Relaxed structures from a DFT study of tris(N,N'-diisopropylformamidinato)yttrium adsorbed on α-cristobalite SiO2(101) with 4.9 single silanols per nm²

They can include metastable forms and reference structures, such as a clean host or a free molecule. Learned potentials proposed many of the starting structures, and made any amorphous part.

A slab (C21H61N6O64Si32Y), relaxed in r2SCAN+rVV10 with the first 40 atoms held:
185
Lattice="12.8567 0 0 -2.0524 12.6918 0 0 0 32" pbc="T T F"
H 7.08 2.814 5
H 3.353 5.987 5
H -0.375 9.16 5
H 8.755 12.333 5
H 1.73 0.184 5.474
H 10.859 3.357 5.474
H 7.132 6.53 5.474
H 3.405 9.703 5.474
O 5.86 1.102 6.332
O 2.133 4.275 6.332
O 11.262 7.448 6.332
O 7.535 10.621 6.332
Si 6.589 2.542 6.355
Si 2.862 5.715 6.355
Si -0.866 8.888 6.355
Si 8.264 12.061 6.355
Si 2.254 0.294 6.843
O 9.267 0.518 6.773
Si 11.383 3.467 6.843
O 5.539 3.691 6.773
Si 7.656 6.64 6.843
O 1.812 6.864 6.773
Si 3.929 9.813 6.843
O 10.941 10.037 6.773
O 0 2.816 6.898
O 9.129 5.989 6.898
O 5.402 9.162 6.898
O 1.675 12.335 6.898
Si 5.232 0.017 7.345
O 2.383 1.84 7.29
Si 1.505 3.19 7.345
O 11.512 5.013 7.29
Si 10.634 6.363 7.345
O 7.785 8.186 7.29
Si 6.907 9.536 7.345
O 4.058 11.358 7.29
O 7.806 2.577 7.414
O 4.078 5.75 7.414
O 0.351 8.923 7.414
O 9.48 12.096 7.414
Si 1.65 8.066 7.848
Si 9.105 1.718 7.852
O 10.407 2.674 7.864
Si 5.375 4.893 7.855
O 6.681 5.843 7.865
O 2.953 9.02 7.864
Si 10.782 11.239 7.852
O -0.774 12.197 7.863
O 5.257 0.663 8.82
O 1.534 3.828 8.826
O 10.644 6.985 8.835
O 6.928 10.177 8.824
O 8.918 1.132 9.347
O 1.436 7.491 9.341
O 5.159 4.335 9.357
O 10.614 10.675 9.357
O 0.062 2.165 10.226
O 5.493 8.491 10.221
O 1.769 11.668 10.233
Si 4.59 0.401 10.258
Si 0.854 3.577 10.26
O 9.187 5.348 10.287
Si 9.983 6.76 10.289
Si 6.271 9.912 10.271
O 3.56 1.599 10.596
O -0.166 4.779 10.596
O 8.986 7.984 10.619
O 5.244 11.114 10.612
Si 9.385 1.344 10.883
Si 5.638 4.521 10.894
Si 1.938 7.683 10.867
Si 11.088 10.889 10.892
O 10.86 0.742 11.142
O 7.104 3.884 11.099
O 3.408 7.053 11.059
O -0.298 10.282 11.155
O 9.488 2.91 11.254
O 5.755 6.073 11.325
O 2.066 9.243 11.264
O -1.655 12.457 11.271
O 5.751 0.428 11.382
Si 12.405 1.132 11.37
O 2.006 3.58 11.399
Si 8.64 4.28 11.382
O 11.152 6.754 11.409
Si 4.943 7.477 11.365
O 7.435 9.938 11.389
Si 1.256 10.633 11.38
Si 3.329 2.716 11.746
Si 5.012 12.248 11.745
O 8.342 0.546 11.83
O 4.593 3.721 11.845
Si -0.376 5.899 11.751
O 0.89 6.901 11.82
Si 8.773 9.108 11.774
O 10.032 10.122 11.836
O -0.239 1.835 12.831
O 5.185 8.263 12.753
O 1.514 11.32 12.839
O 8.758 4.899 12.877
H 0.668 1.803 13.169
O 2.995 1.978 13.163
H -0.467 4.222 13.226
O -0.635 5.171 13.184
H 9.629 5.178 13.185
O 8.659 8.451 13.241
H 2.431 11.285 13.151
O 4.628 11.572 13.173
H 3.319 1.075 13.27
H 3.763 5.924 13.509
H 7.873 7.958 13.504
H 5.148 10.83 13.511
H 5.086 7.791 13.629
H 7.523 11.008 13.8
H 2.744 8.114 14.103
H 1.584 6.796 14.333
H 10.323 0.525 14.512
H 8.566 0.467 14.551
C 3.65 6.197 14.57
C 2.526 7.214 14.685
H 9.663 6.922 14.777
H 9.686 11.163 14.834
H 2.37 4.506 14.924
H 6 5.042 14.939
C 7.525 11.242 14.874
C 9.469 0.064 15.012
N 4.891 6.851 15.028
H 4.061 4.149 15.233
C 6.002 6.118 15.167
C 3.296 4.921 15.326
H 8.194 4.947 15.28
H 8.93 9.678 15.407
C 8.862 10.766 15.431
N 6.432 10.468 15.479
N 7.097 6.693 15.615
H 2.406 7.515 15.728
H 1.842 10.309 15.666
C 9.54 6.536 15.789
C 8.216 5.808 15.959
H 10.373 5.868 16.015
C 5.368 11.069 15.991
H 5.274 12.162 15.993
H 9.492 0.367 16.064
H 3.142 5.135 16.386
H 9.593 7.385 16.475
N 4.395 10.338 16.515
H 8.986 11.112 16.46
Y 5.801 8.461 16.593
C 1.964 10.366 16.748
H 3.256 12.072 16.725
H 1.94 9.349 17.147
C 3.275 11.044 17.12
H 1.114 10.912 17.163
C 8.054 5.304 17.392
H 7.126 4.741 17.505
H 8.889 4.657 17.671
H 2.574 6.697 17.888
H 9.47 9.423 17.926
H 8.024 6.149 18.086
H 4.484 4.891 18.175
H 7.674 11.337 18.264
N 5.047 7.487 18.62
N 6.934 8.79 18.637
C 3.447 11.121 18.636
H 4.354 11.672 18.892
C 2.695 6.905 18.953
C 9.326 9.171 18.978
H 3.536 10.113 19.05
H 2.416 7.944 19.127
H 9.509 8.102 19.098
H 2.595 11.617 19.107
C 4.509 5.178 19.229
C 6.017 8.093 19.283
C 7.652 11.029 19.311
C 4.134 6.65 19.382
C 7.912 9.528 19.42
H 2.004 6.264 19.503
H 5.52 4.999 19.6
H 10.067 9.717 19.565
H 6.669 11.277 19.714
H 3.818 4.534 19.778
H 8.406 11.601 19.856
H 4.223 6.911 20.448
H 6.056 8.024 20.386
H 7.801 9.24 20.478

A slab (C21H61N6O64Si32Y), relaxed in r2SCAN+rVV10 with the first 40 atoms held:
185
Lattice="12.8567 0 0 -2.0524 12.6918 0 0 0 32" pbc="T T F"
H 7.08 2.814 5
H 3.353 5.987 5
H -0.375 9.16 5
H 8.755 12.333 5
H 1.73 0.184 5.474
H 10.859 3.357 5.474
H 7.132 6.53 5.474
H 3.405 9.703 5.474
O 5.86 1.102 6.332
O 2.133 4.275 6.332
O 11.262 7.448 6.332
O 7.535 10.621 6.332
Si 6.589 2.542 6.355
Si 2.862 5.715 6.355
Si -0.866 8.888 6.355
Si 8.264 12.061 6.355
Si 2.254 0.294 6.843
O 9.267 0.518 6.773
Si 11.383 3.467 6.843
O 5.539 3.691 6.773
Si 7.656 6.64 6.843
O 1.812 6.864 6.773
Si 3.929 9.813 6.843
O 10.941 10.037 6.773
O 0 2.816 6.898
O 9.129 5.989 6.898
O 5.402 9.162 6.898
O 1.675 12.335 6.898
Si 5.232 0.017 7.345
O 2.383 1.84 7.29
Si 1.505 3.19 7.345
O 11.512 5.013 7.29
Si 10.634 6.363 7.345
O 7.785 8.186 7.29
Si 6.907 9.536 7.345
O 4.058 11.358 7.29
O 7.806 2.577 7.414
O 4.078 5.75 7.414
O 0.351 8.923 7.414
O 9.48 12.096 7.414
Si 9.104 1.718 7.847
Si 10.782 11.239 7.843
O 10.407 2.673 7.866
Si 5.378 4.891 7.855
O 6.68 5.846 7.865
Si 1.652 8.066 7.852
O 2.954 9.021 7.863
O -0.776 12.198 7.863
O 5.294 0.67 8.813
O 1.466 3.832 8.84
O 10.632 6.984 8.831
O 6.941 10.165 8.83
O 8.899 1.111 9.327
O 10.612 10.637 9.329
O 5.183 4.317 9.354
O 1.473 7.503 9.356
Si 4.603 0.388 10.232
O 5.541 8.434 10.227
O 1.764 11.664 10.153
O 0.048 2.194 10.302
Si 0.856 3.598 10.322
O 9.25 5.332 10.343
Si 10.01 6.761 10.303
Si 6.279 9.875 10.267
O 3.575 1.583 10.557
O 8.984 7.967 10.633
O 5.212 11.043 10.601
O -0.128 4.788 10.797
Si 9.394 1.284 10.856
Si 5.696 4.474 10.885
Si 1.976 7.716 10.882
Si -1.759 10.874 10.851
O 10.862 0.649 11.068
O 7.173 3.865 11.071
O 3.442 7.088 11.112
O -0.289 10.258 11.121
O -1.623 12.444 11.192
O 9.527 2.841 11.252
O 5.796 6.028 11.314
O 2.108 9.286 11.257
Si 1.259 10.654 11.32
O 5.746 0.375 11.377
Si 12.386 1.083 11.363
O 2.067 3.562 11.4
Si 8.715 4.232 11.414
O 11.211 6.855 11.375
Si 4.993 7.423 11.376
O 7.42 9.918 11.412
Si 3.379 2.679 11.734
Si 5.009 12.19 11.725
O 8.345 0.474 11.787
O 4.66 3.662 11.832
Si 8.775 9.105 11.769
O 10.032 10.125 11.801
Si -0.362 6 11.86
O 0.94 6.966 11.858
O 5.205 8.134 12.833
O 1.493 11.41 12.756
O 12.506 1.648 12.881
O 8.904 4.823 12.904
H 3.282 0.951 13.141
O 3.084 1.897 13.133
H 2.402 11.376 13.09
H 0.541 1.852 13.187
H 6.083 8.022 13.222
O 8.505 8.466 13.231
H -1.18 8.784 13.248
O 4.659 11.489 13.158
H 5 10.597 13.294
O -0.701 5.532 13.365
H 9.514 4.385 13.532
H 8.41 2.248 13.66
H 9.244 8.029 13.69
H 2.001 4.48 13.925
H -0.338 4.742 13.902
H 1.065 9.245 14.002
H -0.752 11.03 14.074
H 9.705 1.18 14.211
C -1.052 8.923 14.328
H 10.422 10.612 14.408
C 8.832 1.752 14.534
H 0.663 7.596 14.481
C 0.415 8.648 14.642
C -1.4 10.37 14.654
H 8.083 1.051 14.909
H 1.209 2.354 14.982
H 7.67 4.2 15.045
C 2.121 4.294 14.994
N 10.957 7.915 14.971
N 10.33 3.623 15.169
N -0.247 3.859 15.216
H 3.13 3.914 15.158
C 11.533 3.097 15.342
C 1.081 3.31 15.511
H 2.018 5.248 15.519
C 9.199 2.776 15.596
H 11.634 2.048 15.656
H 6.941 7.965 15.669
H 0.636 8.909 15.677
H -1.229 10.59 15.713
C 8.012 3.665 15.934
Y 11.189 5.756 15.919
C 10.037 8.227 15.872
H 9.795 9.272 16.116
H 7.182 3.067 16.315
H 6.844 6.338 16.352
H 9.494 2.237 16.506
N 9.398 7.248 16.486
C 6.959 7.395 16.601
H 8.281 4.405 16.691
H 1.884 7.554 16.716
C 1.278 3.046 16.999
H 2.282 2.656 17.182
H 6.108 7.702 17.214
C 8.278 7.63 17.335
H 0.558 2.318 17.374
H -0.293 9.015 17.488
H 1.151 3.974 17.561
H 8.354 8.708 17.552
N -0.302 6.319 17.773
H 2.424 6.304 17.835
C 1.957 7.288 17.77
H 11.12 2.022 17.941
N 10.963 4.704 18.079
H 2.612 8.012 18.259
C 0.584 7.27 18.432
H 9.281 3.611 18.514
H 8.256 5.806 18.492
C -0.056 8.656 18.491
C 11.874 5.507 18.575
C 8.32 6.884 18.658
C 10.979 2.398 18.954
C 10.275 3.755 18.951
H 0.608 9.38 18.968
H -0.99 8.616 19.055
H 9.257 7.086 19.181
H 7.488 7.182 19.299
H 11.965 2.49 19.418
H 10.4 1.662 19.517
H 0.728 6.936 19.472
H -0.765 5.536 19.654
C 10.074 4.218 20.396
H 9.65 5.221 20.443
H 9.389 3.534 20.901
H 11.009 4.211 20.96

A slab (C21H61N6O64Si32Y), relaxed in r2SCAN+rVV10 with the first 40 atoms held:
185
Lattice="12.8567 0 0 -2.0524 12.6918 0 0 0 32" pbc="T T F"
H 7.08 2.814 5
H 3.353 5.987 5
H -0.375 9.16 5
H 8.755 12.333 5
H 1.73 0.184 5.474
H 10.859 3.357 5.474
H 7.132 6.53 5.474
H 3.405 9.703 5.474
O 5.86 1.102 6.332
O 2.133 4.275 6.332
O 11.262 7.448 6.332
O 7.535 10.621 6.332
Si 6.589 2.542 6.355
Si 2.862 5.715 6.355
Si -0.866 8.888 6.355
Si 8.264 12.061 6.355
Si 2.254 0.294 6.843
O 9.267 0.518 6.773
Si 11.383 3.467 6.843
O 5.539 3.691 6.773
Si 7.656 6.64 6.843
O 1.812 6.864 6.773
Si 3.929 9.813 6.843
O 10.941 10.037 6.773
O 0 2.816 6.898
O 9.129 5.989 6.898
O 5.402 9.162 6.898
O 1.675 12.335 6.898
Si 5.232 0.017 7.345
O 2.383 1.84 7.29
Si 1.505 3.19 7.345
O 11.512 5.013 7.29
Si 10.634 6.363 7.345
O 7.785 8.186 7.29
Si 6.907 9.536 7.345
O 4.058 11.358 7.29
O 7.806 2.577 7.414
O 4.078 5.75 7.414
O 0.351 8.923 7.414
O 9.48 12.096 7.414
Si 1.653 8.064 7.842
Si 9.107 1.719 7.857
O 10.407 2.676 7.864
Si 5.375 4.892 7.855
O 6.68 5.846 7.864
O 2.951 9.024 7.863
Si 10.78 11.236 7.851
O -0.776 12.193 7.863
O 5.228 0.672 8.823
O 1.506 3.842 8.817
O 10.657 6.992 8.832
O 6.941 10.178 8.822
O 1.48 7.445 9.319
O 10.596 10.638 9.342
O 8.928 1.161 9.366
O 5.169 4.335 9.359
O 9.171 5.352 10.248
O 5.458 8.537 10.235
Si 4.557 0.472 10.277
O 0.054 2.216 10.277
Si 0.844 3.631 10.269
Si 9.973 6.76 10.269
Si 6.257 9.945 10.257
O 1.683 11.767 10.257
O 3.584 1.703 10.641
O -0.163 4.853 10.595
O 8.964 7.983 10.586
O 5.248 11.164 10.571
Si 1.943 7.725 10.842
Si 9.392 1.37 10.908
Si 5.648 4.553 10.892
Si 11.063 10.875 10.875
O 7.112 3.919 11.119
O 2.08 9.306 11.111
O 10.864 0.774 11.173
O 3.402 7.109 11.153
O -0.328 10.259 11.155
O -1.677 12.448 11.2
O 9.488 2.936 11.3
O 5.791 6.122 11.257
Si 1.223 10.654 11.345
O 5.74 0.442 11.384
Si 12.421 1.14 11.395
O 2.019 3.685 11.372
Si 8.649 4.31 11.382
O 11.106 6.772 11.425
Si 4.95 7.494 11.374
O 7.407 9.957 11.398
Si -0.383 5.97 11.749
Si 8.738 9.1 11.738
Si 5.009 12.272 11.729
O 8.331 0.576 11.843
Si 3.32 2.818 11.799
O 0.853 7.013 11.795
O 10.001 10.107 11.831
O 4.604 3.808 11.875
O 8.831 5.016 12.844
O 5.184 8.187 12.837
O 1.491 11.21 12.846
O -0.18 1.748 12.875
H 2.417 11.369 13.078
O 4.664 11.513 13.133
H 0.726 1.704 13.22
O 2.899 2.167 13.201
O -0.644 5.286 13.2
H 6.096 8.153 13.161
O 8.41 8.366 13.158
H 4.978 10.605 13.228
H 9.664 4.836 13.295
H 8.751 7.471 13.273
H 0.007 4.657 13.533
H 2.509 5.763 13.519
H -1.155 11.67 13.698
H 5.815 1.509 13.774
H 3.44 1.768 13.932
C 2.388 6.326 14.448
H 3.043 7.199 14.399
H 1.355 6.674 14.501
H 10.781 3.735 14.647
H 4.346 4.443 14.602
H 9.523 11.284 14.735
H 11.995 0.311 14.815
C 6.071 1.64 14.827
C -1.211 11.68 14.796
H 7.133 1.414 14.945
H 11.306 9.564 14.918
H 0.158 9.979 14.915
H 5.912 2.69 15.084
N 1.714 0.079 15.241
H 10.592 2.07 15.179
C 10.21 12.01 15.175
C -0.82 10.289 15.284
H 1.416 11.598 15.288
C 0.962 12.595 15.319
N 3.804 0.974 15.464
C 10.488 3.111 15.493
C 4.194 4.988 15.536
H 4.871 5.845 15.547
H 3.406 12.384 15.465
C 2.744 5.438 15.632
C 5.227 0.737 15.719
H 9.439 3.3 15.736
N 1.895 4.249 15.676
C 0.646 4.367 16.085
N -0.067 3.27 16.306
H 0.201 5.358 16.287
H 10.081 11.985 16.261
H 4.458 4.325 16.364
H -0.816 10.247 16.377
Y 1.927 2.053 16.542
H 2.614 6.02 16.559
C 11.395 3.404 16.687
H 11.212 4.441 17.012
C 5.561 0.963 17.189
H 6.622 0.787 17.38
H 11.273 1.432 17.549
H 5.326 1.993 17.474
H 4.976 0.299 17.828
C 11.087 2.467 17.849
H 0.683 11.133 18.113
H -1.867 11.604 18.13
H 10.041 2.549 18.154
H 3.63 4.896 18.351
N 2.81 3.027 18.503
N 1.917 0.939 18.644
H 11.721 2.692 18.709
H 1.253 5.153 18.993
C 3.224 4.268 19.149
C 2.448 1.994 19.239
C 0.672 11.382 19.177
C -1.784 11.906 19.176
C -0.388 12.448 19.448
H 10.314 12.664 19.374
H 1.664 11.745 19.45
H 5.168 3.518 19.746
C 2.026 5.004 19.749
H 0.47 10.47 19.742
H 10.865 11.032 19.797
H 2.319 5.98 20.144
C 4.334 4.071 20.181
H 2.571 1.99 20.336
H 1.725 0.035 20.513
H 4.703 5.038 20.528
H 1.591 4.423 20.567
H 3.98 3.524 21.057

The free adsorbate (C21H45N6Y), relaxed in r2SCAN+rVV10:
73
C21H45N6Y
Y 0.001 0.003 -0.011
C 3.392 1.162 2.237
C 1.982 1.324 2.791
C 1.537 2.784 2.732
N 1.058 0.496 2.042
C 0.234 -0.308 2.69
N -0.696 -0.968 2.023
C -1.504 -1.953 2.713
C -1.074 -3.36 2.301
C -2.979 -1.725 2.404
H 4.105 1.779 2.788
H 3.715 0.121 2.294
H 3.416 1.47 1.189
H 1.98 1.002 3.845
H 2.233 3.434 3.268
H 1.491 3.111 1.689
H 0.543 2.902 3.166
H 0.322 -0.427 3.786
H -1.352 -1.848 3.799
H -1.181 -3.474 1.219
H -1.683 -4.122 2.792
H -0.027 -3.532 2.555
H -3.149 -1.812 1.328
H -3.291 -0.728 2.718
H -3.606 -2.462 2.909
C -3.942 1.512 -0.163
C -2.76 2.428 0.136
C -2.705 2.778 1.621
N -1.524 1.787 -0.267
C -0.668 2.446 -1.026
N 0.513 1.916 -1.294
C 1.394 2.577 -2.236
C 1.44 1.792 -3.545
C 2.788 2.714 -1.636
H -4.885 1.976 0.134
H -3.833 0.576 0.391
H -3.991 1.275 -1.227
H -2.886 3.361 -0.438
H -3.637 3.24 1.955
H -2.539 1.87 2.206
H -1.882 3.465 1.824
H -0.936 3.438 -1.434
H 1.003 3.586 -2.449
H 2.115 2.261 -4.266
H 0.446 1.725 -3.989
H 1.792 0.775 -3.35
H 2.758 3.292 -0.71
H 3.19 1.724 -1.406
H 3.47 3.206 -2.332
C -3.069 -2.293 -1.781
C -1.786 -1.982 -2.542
C -2.026 -0.901 -3.594
N -0.754 -1.552 -1.62
C 0.436 -2.124 -1.665
N 1.417 -1.653 -0.916
C 2.674 -2.371 -0.854
C 2.803 -3.082 0.492
C 3.834 -1.407 -1.074
H -3.861 -2.618 -2.459
H -2.901 -3.078 -1.041
H -3.414 -1.399 -1.257
H -1.452 -2.898 -3.055
H -1.115 -0.707 -4.163
H -2.322 0.03 -3.103
H -2.817 -1.192 -4.29
H 0.61 -2.994 -2.325
H 2.694 -3.132 -1.652
H 1.99 -3.797 0.629
H 2.747 -2.348 1.3
H 3.754 -3.614 0.571
H 4.792 -1.928 -1.028
H 3.827 -0.638 -0.297
H 3.751 -0.914 -2.043
